Relaxed structures from a DFT study of the Σ81 (778)[1-10] symmetric tilt grain boundary in bcc Ta

They can include metastable forms and reference structures, such as a clean host or a free molecule. Learned potentials proposed many of the starting structures, and made any amorphous part.

One form of the boundary (Ta196), relaxed in r2SCAN:
196
Lattice="9.3474 0 0 2.3369 14.8717 0 0 0 25.8419" pbc="T T T"
Ta 2.32 10.905 0.069
Ta 4.638 6.846 0.346
Ta 9.325 6.863 0.289
Ta 2.346 2.821 0.533
Ta 6.966 2.813 0.523
Ta 6.992 13.643 0.728
Ta 2.321 13.634 0.855
Ta 4.691 9.62 1.019
Ta 9.306 9.606 1.011
Ta 7.003 5.582 1.397
Ta 9.338 1.565 1.542
Ta 2.292 5.624 1.454
Ta 4.642 12.287 1.885
Ta 9.354 12.281 1.88
Ta 6.98 8.331 2.026
Ta 2.338 8.454 2.005
Ta 4.662 1.575 2.11
Ta 9.331 4.229 2.145
Ta 2.201 0.139 2.447
Ta 7.123 0.133 2.441
Ta 4.665 4.403 2.358
Ta 7.004 11.017 2.86
Ta 4.615 7.014 3.201
Ta 9.371 6.952 3.186
Ta 2.246 3.047 3.333
Ta 7.097 3.033 3.32
Ta 7 13.657 3.442
Ta 2.331 11.141 3.556
Ta 9.246 9.673 3.748
Ta 4.787 9.703 3.808
Ta 2.323 13.92 3.819
Ta 9.37 4.51 4.736
Ta 2.303 8.253 4.708
Ta 3.204 0.771 4.813
Ta 6.155 0.765 4.812
Ta 9.358 1.64 4.769
Ta 4.683 3.17 4.8
Ta 6.47 5.521 4.833
Ta 7.066 8.313 4.781
Ta 4.725 12.576 4.796
Ta 9.275 12.554 4.793
Ta 2.91 5.51 5.009
Ta 6.99 10.916 6.041
Ta 7.137 3.037 6.248
Ta 9.326 7.178 6.219
Ta 3.774 10.238 6.227
Ta 10.158 10.19 6.222
Ta 2.253 3.01 6.281
Ta 4.752 7.343 6.303
Ta 7.014 13.733 6.319
Ta 2.319 12.642 6.365
Ta 1.858 0.099 7.012
Ta 7.492 0.095 7.013
Ta 4.719 4.474 7.216
Ta 9.369 4.389 7.33
Ta 4.696 1.568 7.396
Ta 7.049 8.437 7.543
Ta 2.342 8.248 7.625
Ta 4.804 12.346 7.838
Ta 9.213 12.333 7.838
Ta 9.354 1.768 8.128
Ta 7.056 5.684 8.136
Ta 2.365 5.587 8.2
Ta 4.793 9.567 8.685
Ta 9.266 9.553 8.704
Ta 2.344 13.773 8.946
Ta 6.967 2.898 9.046
Ta 2.347 10.949 8.992
Ta 7.021 13.817 8.987
Ta 2.418 2.889 9.068
Ta 4.694 6.861 9.263
Ta 9.383 6.881 9.291
Ta 7.028 11.024 9.628
Ta 2.352 0.146 9.869
Ta 7.02 0.146 9.867
Ta 4.709 4.201 10.064
Ta 9.365 4.181 10.122
Ta 2.362 8.211 10.411
Ta 7.03 8.204 10.38
Ta 4.675 12.238 10.634
Ta 9.373 12.239 10.646
Ta 4.693 1.448 10.797
Ta 9.363 1.453 10.925
Ta 2.367 5.446 11.116
Ta 7.031 5.449 11.087
Ta 4.734 9.499 11.442
Ta 9.334 9.473 11.462
Ta 2.35 13.534 11.679
Ta 7.029 13.52 11.78
Ta 2.353 2.712 11.914
Ta 7.032 2.721 11.906
Ta 9.363 6.714 12.148
Ta 4.71 6.772 12.12
Ta 2.356 10.756 12.306
Ta 7.036 10.754 12.474
Ta 4.679 14.842 12.658
Ta 9.377 14.839 12.658
Ta 4.697 3.99 12.884
Ta 9.364 3.966 12.99
Ta 2.359 8.008 13.21
Ta 7.046 8.026 13.267
Ta 4.718 12.059 13.444
Ta 9.338 12.051 13.454
Ta 4.693 1.229 13.649
Ta 9.363 1.238 13.776
Ta 2.379 5.266 13.932
Ta 6.994 5.252 13.94
Ta 4.681 9.29 14.318
Ta 9.393 9.247 14.375
Ta 2.346 13.307 14.463
Ta 2.33 2.59 14.801
Ta 7.042 2.585 14.806
Ta 9.346 6.418 14.926
Ta 4.704 6.54 14.947
Ta 7.023 13.297 15.031
Ta 2.353 10.643 15.066
Ta 7.019 10.468 15.278
Ta 4.562 14.738 15.362
Ta 9.484 14.733 15.368
Ta 4.68 3.854 15.781
Ta 2.314 7.92 16.107
Ta 7.07 7.858 16.122
Ta 4.587 11.839 16.241
Ta 9.439 11.825 16.254
Ta 4.684 1.215 16.363
Ta 9.354 3.731 16.477
Ta 9.361 0.951 16.74
Ta 2.438 5.199 16.669
Ta 6.897 5.169 16.729
Ta 9.382 6.619 17.629
Ta 2.409 2.317 17.714
Ta 6.96 2.296 17.717
Ta 4.618 6.559 17.702
Ta 2.315 10.362 17.656
Ta 7.001 11.702 17.721
Ta 2.326 13.232 17.69
Ta 5.529 14.106 17.733
Ta 8.48 14.101 17.734
Ta 5.214 9.351 17.754
Ta 8.774 9.362 17.93
Ta 4.695 3.956 18.962
Ta 7.91 4.633 19.148
Ta 1.527 4.682 19.143
Ta 2.358 7.694 19.14
Ta 4.67 1.138 19.24
Ta 6.933 7.529 19.224
Ta 4.547 11.835 19.169
Ta 9.431 11.862 19.202
Ta 9.366 2.229 19.286
Ta 4.192 14.776 19.934
Ta 9.826 14.773 19.933
Ta 6.965 10.398 20.136
Ta 2.315 10.482 20.251
Ta 6.989 13.303 20.317
Ta 4.635 6.434 20.464
Ta 9.342 6.624 20.546
Ta 2.472 2.538 20.759
Ta 6.88 2.526 20.759
Ta 2.33 13.104 21.049
Ta 4.628 9.188 21.057
Ta 9.319 9.284 21.121
Ta 2.419 5.318 21.624
Ta 6.891 5.305 21.606
Ta 4.663 1.054 21.908
Ta 9.34 1.098 21.867
Ta 9.338 3.923 21.913
Ta 4.718 11.974 21.967
Ta 9.266 11.983 21.989
Ta 2.302 7.99 22.212
Ta 6.991 8.011 22.183
Ta 4.656 3.847 22.549
Ta 4.664 14.726 22.788
Ta 9.332 14.725 22.79
Ta 2.32 10.691 23.043
Ta 6.975 10.671 22.985
Ta 4.654 6.668 23.301
Ta 9.322 6.66 23.331
Ta 2.311 2.633 23.567
Ta 7.009 2.634 23.554
Ta 6.991 13.423 23.718
Ta 2.321 13.419 23.846
Ta 4.653 9.423 24.008
Ta 9.317 9.425 24.037
Ta 2.351 5.398 24.383
Ta 6.95 5.373 24.363
Ta 9.334 1.338 24.6
Ta 4.655 1.351 24.701
Ta 4.652 12.15 24.827
Ta 9.332 12.16 24.835
Ta 6.975 8.1 25.041
Ta 2.321 8.158 25.069
Ta 9.329 4.116 25.227
Ta 4.648 4.118 25.395
Ta 2.308 0.032 25.579
Ta 7.005 0.029 25.579
Ta 6.987 10.881 25.805

One form of the boundary (Ta192), relaxed in r2SCAN:
192
Lattice="9.3474 0 0 2.3369 14.8717 0 0 0 25.3342" pbc="T T T"
Ta 9.34 8.228 0.076
Ta 4.679 8.236 0.2
Ta 2.302 4.182 0.373
Ta 7.025 4.189 0.405
Ta 4.62 0.204 0.823
Ta 9.339 0.166 0.753
Ta 4.677 11.017 0.89
Ta 2.369 6.863 1.236
Ta 6.992 6.889 1.245
Ta 9.33 2.907 1.388
Ta 4.672 3.022 1.381
Ta 9.354 11.054 1.477
Ta 4.651 13.685 1.551
Ta 9.342 13.872 1.731
Ta 2.462 9.598 1.8
Ta 6.911 9.609 1.763
Ta 9.354 5.599 2.211
Ta 6.954 1.618 2.544
Ta 2.359 1.539 2.557
Ta 2.431 12.492 2.7
Ta 6.92 12.508 2.695
Ta 9.353 8.254 2.781
Ta 4.676 5.731 2.89
Ta 2.245 4.268 3.116
Ta 7.143 4.296 3.184
Ta 4.68 8.519 3.166
Ta 4.642 2.837 4.072
Ta 2.267 7.139 4.146
Ta 7.07 7.167 4.135
Ta 4.692 11.109 4.144
Ta 4.698 13.987 4.138
Ta 8.788 0.108 4.195
Ta 9.422 2.897 4.15
Ta 7.864 10.226 4.161
Ta 10.831 10.229 4.172
Ta 9.357 12.623 4.166
Ta 5.276 0.095 4.366
Ta 9.32 5.498 5.412
Ta 2.325 1.762 5.6
Ta 3.136 4.766 5.589
Ta 6.101 4.829 5.577
Ta 2.467 12.5 5.624
Ta 6.931 12.471 5.65
Ta 7.1 1.936 5.662
Ta 4.654 7.226 5.708
Ta 9.354 8.322 5.662
Ta 2.836 9.552 6.362
Ta 6.52 9.557 6.357
Ta 9.395 13.939 6.578
Ta 4.708 13.844 6.721
Ta 9.369 11.032 6.763
Ta 9.407 3.016 6.92
Ta 4.692 2.823 6.981
Ta 2.211 6.915 7.194
Ta 7.133 6.93 7.178
Ta 0.058 0.269 7.511
Ta 4.689 11.215 7.512
Ta 4.712 0.164 7.596
Ta 7.134 4.147 8.02
Ta 2.282 4.134 8.095
Ta 4.7 5.531 8.331
Ta 4.684 8.352 8.292
Ta 9.355 8.389 8.322
Ta 7.1 12.329 8.443
Ta 2.297 12.361 8.405
Ta 7.036 1.435 8.641
Ta 2.392 1.467 8.678
Ta 9.366 5.601 8.968
Ta 2.35 9.608 9.204
Ta 7.019 9.592 9.231
Ta 4.707 13.628 9.501
Ta 9.387 13.648 9.468
Ta 9.384 2.782 9.735
Ta 4.7 2.782 9.761
Ta 2.377 6.823 10
Ta 6.99 6.84 9.978
Ta 9.368 10.9 10.143
Ta 4.697 10.874 10.293
Ta 0.037 0.049 10.492
Ta 4.716 0.014 10.54
Ta 7.048 4.066 10.746
Ta 2.331 4.025 10.884
Ta 9.344 8.119 11.045
Ta 4.698 8.136 11.08
Ta 2.351 12.202 11.222
Ta 7.044 12.149 11.283
Ta 7.042 1.308 11.486
Ta 2.372 1.276 11.555
Ta 4.733 5.368 11.675
Ta 9.335 5.371 11.766
Ta 2.333 9.421 12.004
Ta 7.024 9.378 12.124
Ta 9.374 13.418 12.315
Ta 4.712 13.462 12.346
Ta 4.665 2.595 12.558
Ta 9.412 2.583 12.575
Ta 2.344 6.643 12.743
Ta 7.006 6.635 12.867
Ta 9.383 10.69 13.04
Ta 4.659 10.683 13.072
Ta 2.345 14.706 13.42
Ta 7.064 14.668 13.49
Ta 7.007 3.854 13.557
Ta 4.692 7.983 13.912
Ta 9.316 8.009 13.903
Ta 7.012 11.849 14.048
Ta 2.33 3.818 14.144
Ta 2.354 11.965 14.055
Ta 7.034 1.186 14.218
Ta 2.342 1 14.398
Ta 4.773 5.263 14.43
Ta 9.222 5.274 14.467
Ta 2.33 9.273 14.878
Ta 4.731 13.254 15.212
Ta 9.325 13.332 15.224
Ta 4.764 2.363 15.362
Ta 9.254 2.38 15.367
Ta 2.331 6.617 15.448
Ta 7.008 9.141 15.557
Ta 7.005 6.352 15.833
Ta 9.44 10.604 15.783
Ta 4.541 10.576 15.851
Ta 7.042 12.035 16.739
Ta 6.987 0.884 16.805
Ta 2.327 2.249 16.833
Ta 6.993 3.763 16.811
Ta 0.854 4.643 16.839
Ta 3.82 4.646 16.828
Ta 4.614 7.704 16.802
Ta 9.417 7.732 16.813
Ta 2.263 11.975 16.817
Ta 2.896 14.763 16.862
Ta 6.408 14.776 17.033
Ta 2.364 9.374 18.079
Ta 5.583 10.043 18.244
Ta 4.753 2.401 18.317
Ta 9.217 2.372 18.291
Ta 2.33 6.55 18.329
Ta 8.548 10.106 18.257
Ta 4.585 12.935 18.33
Ta 9.36 13.11 18.267
Ta 7.03 7.645 18.375
Ta 5.164 5.314 19.024
Ta 8.849 5.319 19.029
Ta 2.289 0.933 19.246
Ta 6.976 1.028 19.388
Ta 2.315 3.84 19.43
Ta 2.277 11.856 19.587
Ta 6.992 12.048 19.648
Ta 4.552 7.942 19.845
Ta 9.474 7.957 19.861
Ta 6.995 3.657 20.179
Ta 11.626 14.603 20.178
Ta 6.973 14.708 20.263
Ta 4.55 10.724 20.687
Ta 9.402 10.738 20.762
Ta 2.33 6.483 20.989
Ta 7 6.519 20.959
Ta 6.985 9.341 20.999
Ta 4.584 2.543 21.11
Ta 9.387 2.51 21.072
Ta 4.648 13.437 21.308
Ta 9.292 13.405 21.345
Ta 2.318 9.27 21.635
Ta 4.665 5.28 21.898
Ta 9.334 5.264 21.871
Ta 2.297 1.223 22.135
Ta 6.978 1.244 22.168
Ta 2.3 12.09 22.402
Ta 6.985 12.09 22.428
Ta 4.694 8.031 22.645
Ta 9.307 8.049 22.667
Ta 2.316 3.972 22.81
Ta 6.987 3.998 22.96
Ta 11.647 14.823 23.159
Ta 6.969 14.857 23.207
Ta 4.636 10.805 23.413
Ta 9.353 10.846 23.551
Ta 6.986 6.736 23.747
Ta 2.34 6.753 23.712
Ta 9.333 2.67 23.889
Ta 4.64 2.723 23.95
Ta 4.642 13.564 24.153
Ta 9.312 13.595 24.222
Ta 6.951 9.503 24.343
Ta 2.349 9.501 24.433
Ta 9.352 5.451 24.671
Ta 4.66 5.494 24.791
Ta 6.972 1.409 25.013
Ta 2.31 1.453 24.982
Ta 2.272 12.289 25.242
Ta 7.019 12.277 25.226

One form of the boundary (Ta200), relaxed in r2SCAN:
200
Lattice="9.3474 0 0 2.3369 14.8717 0 0 0 26.3994" pbc="T T T"
Ta 6.977 10.829 0.1
Ta 9.326 6.804 0.234
Ta 2.327 10.87 0.17
Ta 4.684 6.805 0.355
Ta 2.352 2.744 0.501
Ta 6.981 2.734 0.517
Ta 6.996 13.602 0.833
Ta 2.324 13.608 0.856
Ta 9.317 9.546 1.085
Ta 4.662 9.565 1.129
Ta 7.03 5.505 1.233
Ta 2.314 5.512 1.25
Ta 9.344 1.513 1.587
Ta 4.675 12.247 1.936
Ta 9.306 12.27 1.943
Ta 2.365 8.294 2.119
Ta 6.947 8.258 2.09
Ta 4.674 1.515 2.214
Ta 4.686 4.311 2.229
Ta 9.347 4.264 2.195
Ta 7.097 0.089 2.538
Ta 2.236 0.091 2.552
Ta 6.996 10.979 3.001
Ta 9.341 7.001 3.076
Ta 2.294 11.078 3.145
Ta 2.258 2.878 3.346
Ta 7.116 2.869 3.366
Ta 4.682 6.933 3.608
Ta 7.017 13.673 3.595
Ta 2.31 13.819 3.696
Ta 9.322 9.683 3.816
Ta 2.278 5.554 3.934
Ta 7.098 5.541 3.953
Ta 4.661 9.846 3.987
Ta 4.695 3.554 4.943
Ta 2.243 8.382 4.905
Ta 7.103 8.357 4.893
Ta 4.619 12.743 4.913
Ta 6.168 0.83 4.983
Ta 3.285 0.877 4.971
Ta 9.382 1.451 5.019
Ta 9.365 4.339 4.963
Ta 9.367 12.589 4.986
Ta 6.38 10.84 6.233
Ta 3.157 5.991 6.339
Ta 6.183 5.995 6.337
Ta 4.684 8.392 6.349
Ta 3.015 10.819 6.337
Ta 2.23 3.116 6.435
Ta 7.152 3.108 6.44
Ta 9.356 6.948 6.389
Ta 9.375 9.906 6.395
Ta 2.283 13.644 6.452
Ta 7.053 13.664 6.471
Ta 2.182 0.251 7.34
Ta 7.154 0.214 7.41
Ta 4.683 1.578 7.576
Ta 9.363 4.365 7.714
Ta 4.687 4.265 7.834
Ta 2.264 8.384 7.829
Ta 7.119 8.393 7.81
Ta 9.31 12.35 7.983
Ta 4.724 12.452 7.998
Ta 9.348 1.668 8.287
Ta 4.698 9.79 8.749
Ta 2.225 5.582 8.793
Ta 7.159 5.588 8.778
Ta 9.34 9.624 8.97
Ta 4.696 6.974 9.121
Ta 2.352 13.813 9.192
Ta 7.005 13.89 9.179
Ta 2.396 2.841 9.378
Ta 6.977 2.838 9.374
Ta 2.332 11.027 9.631
Ta 9.353 6.973 9.695
Ta 7.032 11.056 9.676
Ta 2.335 0.18 10.16
Ta 7.021 0.172 10.173
Ta 4.696 4.247 10.535
Ta 9.36 4.185 10.507
Ta 2.387 8.274 10.632
Ta 6.974 8.254 10.632
Ta 4.696 12.287 10.845
Ta 9.341 12.316 10.867
Ta 4.679 1.448 11.169
Ta 9.362 1.47 11.192
Ta 2.34 5.5 11.506
Ta 7.041 5.499 11.511
Ta 4.7 9.573 11.593
Ta 9.335 9.549 11.675
Ta 2.347 13.572 11.959
Ta 7.015 13.592 12.021
Ta 7.029 2.735 12.25
Ta 2.348 2.744 12.262
Ta 4.707 6.826 12.378
Ta 9.345 6.764 12.519
Ta 2.355 10.849 12.56
Ta 7.001 10.814 12.629
Ta 2.342 0.01 12.988
Ta 7.029 0.004 12.984
Ta 4.708 4.043 13.299
Ta 9.357 4.002 13.37
Ta 2.358 8.068 13.433
Ta 7 8.067 13.554
Ta 4.704 12.138 13.717
Ta 9.332 12.127 13.701
Ta 4.688 1.27 14.033
Ta 9.361 1.264 14.056
Ta 2.368 5.326 14.285
Ta 7.022 5.307 14.329
Ta 4.654 9.367 14.433
Ta 9.37 9.36 14.45
Ta 2.341 13.358 14.786
Ta 2.379 2.601 15.142
Ta 7.009 2.625 15.136
Ta 4.738 6.614 15.29
Ta 9.319 6.577 15.319
Ta 2.338 10.608 15.395
Ta 6.998 10.561 15.429
Ta 7.011 13.356 15.414
Ta 4.587 14.783 15.738
Ta 9.448 14.78 15.752
Ta 4.689 3.893 16.201
Ta 9.39 3.794 16.345
Ta 2.343 7.871 16.276
Ta 9.426 11.994 16.546
Ta 4.569 12.003 16.565
Ta 4.667 1.198 16.795
Ta 7.002 7.939 16.808
Ta 9.374 1.053 16.895
Ta 2.363 5.188 17.016
Ta 9.406 9.318 17.134
Ta 7.023 5.026 17.187
Ta 4.586 9.33 17.153
Ta 7.065 2.129 18.112
Ta 4.581 6.515 18.093
Ta 9.441 6.49 18.105
Ta 6.989 11.318 18.143
Ta 2.318 2.283 18.186
Ta 2.32 10.532 18.162
Ta 2.302 13.42 18.219
Ta 5.517 14.041 18.183
Ta 8.399 13.995 18.171
Ta 5.304 4.031 19.432
Ta 8.669 4.053 19.536
Ta 7.001 6.48 19.548
Ta 5.501 8.877 19.537
Ta 8.528 8.881 19.539
Ta 2.31 4.966 19.595
Ta 2.328 7.924 19.589
Ta 4.533 11.764 19.639
Ta 9.454 11.755 19.635
Ta 4.631 1.208 19.671
Ta 9.401 1.227 19.652
Ta 9.502 14.62 20.539
Ta 4.531 14.658 20.609
Ta 7.001 13.293 20.775
Ta 2.321 10.507 20.913
Ta 4.566 6.479 21.01
Ta 9.421 6.488 21.029
Ta 6.997 10.607 21.033
Ta 6.96 2.419 21.198
Ta 2.374 2.522 21.183
Ta 2.336 13.204 21.486
Ta 6.987 5.082 21.949
Ta 4.525 9.284 21.978
Ta 9.459 9.29 21.992
Ta 2.344 5.248 22.17
Ta 6.988 7.897 22.321
Ta 4.679 0.981 22.379
Ta 9.332 1.059 22.392
Ta 4.707 12.034 22.574
Ta 9.288 12.03 22.578
Ta 9.352 3.845 22.831
Ta 4.652 3.816 22.875
Ta 2.331 7.899 22.895
Ta 4.664 14.699 23.373
Ta 9.35 14.691 23.36
Ta 6.988 10.625 23.734
Ta 2.324 10.686 23.706
Ta 4.711 6.618 23.832
Ta 9.297 6.598 23.831
Ta 6.989 2.585 24.045
Ta 2.343 2.556 24.066
Ta 2.323 13.402 24.392
Ta 7.005 13.424 24.368
Ta 4.643 9.373 24.711
Ta 9.344 9.372 24.706
Ta 6.985 5.299 24.793
Ta 2.349 5.323 24.875
Ta 4.669 1.279 25.221
Ta 9.337 1.299 25.159
Ta 4.655 12.137 25.45
Ta 9.336 12.127 25.461
Ta 6.977 8.045 25.578
Ta 2.339 8.107 25.719
Ta 9.33 4.023 25.76
Ta 4.684 4.058 25.829
Ta 4.655 14.867 26.183
Ta 9.342 14.862 26.188

One form of the boundary (Ta98), relaxed in r2SCAN:
98
Lattice="4.6737 0 0 -2.3369 14.8717 0 0 0 25.5654" pbc="T T T"
Ta 0 12.016 0.041
Ta 2.337 7.928 0.192
Ta 0 3.83 0.622
Ta 0 14.787 0.634
Ta 0 9.32 1.081
Ta 2.337 13.365 1.284
Ta 2.337 2.506 1.646
Ta 0 6.565 1.616
Ta 2.337 10.612 1.997
Ta 2.337 5.191 2.481
Ta 0 1.173 2.626
Ta 0 12.024 2.854
Ta 2.337 7.967 3.039
Ta 0 3.891 3.482
Ta 0 9.393 3.932
Ta 0 14.802 3.939
Ta 2.337 13.319 3.955
Ta 0 6.652 4.428
Ta 2.337 2.63 4.517
Ta 2.337 10.705 4.835
Ta 2.337 5.323 5.333
Ta 0 1.274 5.518
Ta 0 12.156 5.713
Ta 2.337 8.091 5.898
Ta 0 4.058 6.328
Ta 2.337 13.532 6.645
Ta 0 9.55 6.787
Ta 2.337 0.065 7.3
Ta 2.337 2.821 7.311
Ta 0 6.808 7.266
Ta 2.337 10.905 7.672
Ta 2.337 5.47 8.181
Ta 0 1.412 8.402
Ta 0 12.298 8.599
Ta 2.337 8.231 8.752
Ta 0 4.185 9.156
Ta 2.337 13.667 9.497
Ta 0 9.67 9.62
Ta 2.337 2.863 10.065
Ta 0 6.914 10.122
Ta 2.337 0.087 10.371
Ta 2.337 11.014 10.529
Ta 2.337 5.541 11.022
Ta 0 1.468 11.283
Ta 0 12.362 11.508
Ta 2.337 8.299 11.584
Ta 0 4.246 11.969
Ta 0 9.711 12.433
Ta 2.337 13.711 12.458
Ta 2.337 2.856 12.824
Ta 0 6.944 12.974
Ta 2.337 0.084 13.416
Ta 2.337 11.042 13.405
Ta 2.337 5.552 13.863
Ta 0 1.506 14.067
Ta 2.337 8.307 14.398
Ta 0 12.365 14.428
Ta 0 4.26 14.78
Ta 0 9.68 15.264
Ta 2.337 13.698 15.409
Ta 2.337 2.848 15.637
Ta 0 6.905 15.821
Ta 2.337 10.98 16.265
Ta 2.337 0.07 16.722
Ta 0 1.553 16.737
Ta 2.337 5.479 16.715
Ta 2.337 8.219 17.211
Ta 0 12.241 17.3
Ta 0 4.166 17.617
Ta 0 9.549 18.116
Ta 2.337 13.597 18.301
Ta 2.337 2.716 18.496
Ta 0 6.78 18.681
Ta 2.337 10.814 19.11
Ta 0 1.34 19.428
Ta 2.337 5.322 19.569
Ta 2.337 8.063 20.048
Ta 0 12.051 20.094
Ta 0 14.807 20.083
Ta 0 3.967 20.455
Ta 0 9.402 20.964
Ta 2.337 13.459 21.185
Ta 2.337 2.574 21.382
Ta 0 6.64 21.534
Ta 2.337 10.687 21.939
Ta 0 1.204 22.28
Ta 2.337 5.201 22.403
Ta 0 12.009 22.848
Ta 2.337 7.958 22.905
Ta 0 14.784 23.153
Ta 0 3.857 23.312
Ta 0 9.331 23.805
Ta 2.337 13.404 24.066
Ta 2.337 2.51 24.291
Ta 0 6.573 24.367
Ta 2.337 10.626 24.752
Ta 0 1.16 25.24
Ta 2.337 5.161 25.216

One form of the boundary (Ta96), relaxed in r2SCAN:
96
Lattice="4.6737 0 0 -2.3369 14.8717 0 0 0 25.1546" pbc="T T T"
Ta 1.168 7.708 0.371
Ta 3.505 3.636 0.669
Ta -1.168 14.506 0.753
Ta 1.168 10.446 0.973
Ta 3.505 6.422 1.29
Ta 1.168 2.34 1.679
Ta 1.168 13.23 1.756
Ta -1.168 9.157 2.253
Ta 1.168 5.065 2.412
Ta 3.505 1.048 2.63
Ta -1.168 11.968 2.583
Ta 1.168 7.885 3.414
Ta 3.505 3.682 3.633
Ta 1.168 10.611 3.704
Ta -1.168 14.588 3.698
Ta 3.505 6.433 3.883
Ta 1.168 2.404 4.68
Ta 1.168 13.233 4.808
Ta -1.168 11.716 5.15
Ta 1.168 5.105 5.188
Ta 3.505 1.011 5.32
Ta -1.168 8.933 5.256
Ta 3.505 6.238 6.41
Ta 1.168 10.291 6.44
Ta -1.168 14.357 6.576
Ta 3.505 3.492 6.667
Ta 1.168 7.584 7.186
Ta -1.168 11.523 7.677
Ta 3.505 0.669 7.824
Ta 1.168 4.813 7.937
Ta -1.168 8.792 8.238
Ta 1.168 12.833 8.443
Ta 1.168 2.036 8.523
Ta 3.505 6.081 9.077
Ta 1.168 10.076 9.309
Ta -1.168 14.124 9.44
Ta 3.505 3.297 9.603
Ta 1.168 7.355 10.089
Ta -1.168 11.388 10.39
Ta 3.505 0.536 10.495
Ta 1.168 4.577 10.745
Ta -1.168 8.638 11.11
Ta 1.168 1.822 11.44
Ta 1.168 12.686 11.352
Ta 3.505 5.886 11.877
Ta 1.168 9.933 12.17
Ta -1.168 13.953 12.349
Ta 3.505 3.115 12.444
Ta 1.168 7.164 12.949
Ta -1.168 11.236 13.247
Ta 3.505 0.366 13.33
Ta 1.168 4.426 13.55
Ta -1.168 8.45 13.867
Ta 1.168 1.642 14.333
Ta 1.168 12.531 14.256
Ta 3.505 5.715 14.831
Ta 1.168 9.807 14.99
Ta 3.505 2.904 15.16
Ta -1.168 13.823 15.207
Ta 1.168 6.987 15.992
Ta -1.168 11.19 16.211
Ta 3.505 0.283 16.275
Ta 1.168 4.26 16.281
Ta -1.168 8.439 16.461
Ta 1.168 12.468 17.258
Ta 1.168 1.639 17.385
Ta 3.505 3.156 17.727
Ta 3.505 5.939 17.833
Ta 1.168 9.766 17.765
Ta -1.168 13.86 17.898
Ta 1.168 4.58 19.017
Ta -1.168 8.634 18.988
Ta 3.505 0.515 19.154
Ta -1.168 11.38 19.244
Ta 1.168 7.288 19.763
Ta 3.505 3.349 20.254
Ta -1.168 14.203 20.401
Ta 1.168 10.059 20.514
Ta 3.505 6.08 20.816
Ta 1.168 2.039 21.021
Ta 1.168 12.835 21.1
Ta -1.168 8.791 21.655
Ta 1.168 4.796 21.886
Ta 3.505 0.747 22.018
Ta -1.168 11.575 22.18
Ta 1.168 7.517 22.666
Ta 3.505 3.484 22.967
Ta -1.168 14.336 23.073
Ta 1.168 10.295 23.322
Ta 3.505 6.233 23.687
Ta 1.168 2.186 23.93
Ta 1.168 13.05 24.018
Ta -1.168 8.986 24.454
Ta 1.168 4.938 24.748
Ta 3.505 0.919 24.927
Ta -1.168 11.756 25.022

One form of the boundary (Ta98), relaxed in r2SCAN:
98
Lattice="4.6737 0 0 -2.3369 14.8717 0 0 0 25.5656" pbc="T T T"
Ta 3.505 2.234 0.295
Ta 1.168 6.231 0.418
Ta 1.168 11.621 0.758
Ta 1.168 0.795 1.163
Ta 3.505 4.862 1.315
Ta 1.168 8.848 1.512
Ta -1.168 12.905 1.734
Ta 1.168 3.469 2.243
Ta -1.168 7.5 2.615
Ta -1.168 10.257 2.604
Ta 1.168 14.244 2.649
Ta 3.505 2.114 3.128
Ta 1.168 6.096 3.27
Ta 1.168 11.494 3.587
Ta 1.168 0.655 4.017
Ta 3.505 4.72 4.202
Ta 1.168 8.71 4.397
Ta -1.168 12.758 4.582
Ta 1.168 3.269 5.08
Ta -1.168 10.066 5.398
Ta 1.168 14.088 5.486
Ta 3.505 1.957 5.983
Ta 1.168 5.883 5.96
Ta 3.505 7.366 5.975
Ta 1.168 11.327 6.433
Ta 1.168 0.531 6.876
Ta 3.505 4.588 7.061
Ta 1.168 8.609 7.289
Ta -1.168 12.627 7.434
Ta 1.168 3.176 7.918
Ta -1.168 9.942 8.269
Ta 1.168 14.001 8.299
Ta 1.168 5.93 8.631
Ta 3.505 1.884 8.834
Ta 3.505 7.352 9.281
Ta 1.168 11.266 9.293
Ta 1.168 0.492 9.723
Ta 3.505 4.58 9.873
Ta 1.168 8.596 10.24
Ta -1.168 12.597 10.265
Ta 1.168 3.191 10.729
Ta 1.168 14.009 11.113
Ta -1.168 9.946 11.189
Ta 1.168 5.968 11.415
Ta 3.505 1.895 11.676
Ta 1.168 11.293 12.169
Ta 3.505 7.349 12.327
Ta 1.168 0.522 12.575
Ta 3.505 4.573 12.632
Ta -1.168 12.637 13.077
Ta 1.168 8.64 13.2
Ta 1.168 3.251 13.541
Ta 1.168 14.076 13.946
Ta -1.168 10.01 14.098
Ta 1.168 6.024 14.295
Ta 3.505 1.966 14.516
Ta 1.168 11.403 15.025
Ta 1.168 0.628 15.432
Ta 3.505 4.615 15.387
Ta 3.505 7.372 15.398
Ta -1.168 12.758 15.911
Ta 1.168 8.776 16.053
Ta 1.168 3.378 16.37
Ta 1.168 14.216 16.8
Ta -1.168 10.152 16.984
Ta 1.168 6.162 17.18
Ta 3.505 2.113 17.364
Ta 1.168 11.602 17.863
Ta 3.505 4.805 18.181
Ta 1.168 0.784 18.269
Ta 1.168 8.989 18.743
Ta -1.168 7.506 18.758
Ta -1.168 12.915 18.766
Ta 1.168 3.544 19.216
Ta 1.168 14.34 19.659
Ta -1.168 10.284 19.843
Ta 1.168 6.262 20.071
Ta 3.505 2.244 20.217
Ta 1.168 11.695 20.701
Ta 1.168 0.871 21.082
Ta 3.505 4.929 21.052
Ta 1.168 8.942 21.414
Ta -1.168 12.988 21.617
Ta 1.168 3.606 22.075
Ta -1.168 7.52 22.064
Ta 1.168 14.38 22.506
Ta -1.168 10.292 22.656
Ta 3.505 2.275 23.048
Ta 1.168 6.275 23.023
Ta 1.168 11.681 23.511
Ta 1.168 0.863 23.896
Ta 3.505 4.926 23.972
Ta 1.168 8.903 24.197
Ta -1.168 12.977 24.458
Ta 1.168 3.578 24.951
Ta -1.168 7.523 25.11
Ta -1.168 10.299 25.415
Ta 1.168 14.349 25.358
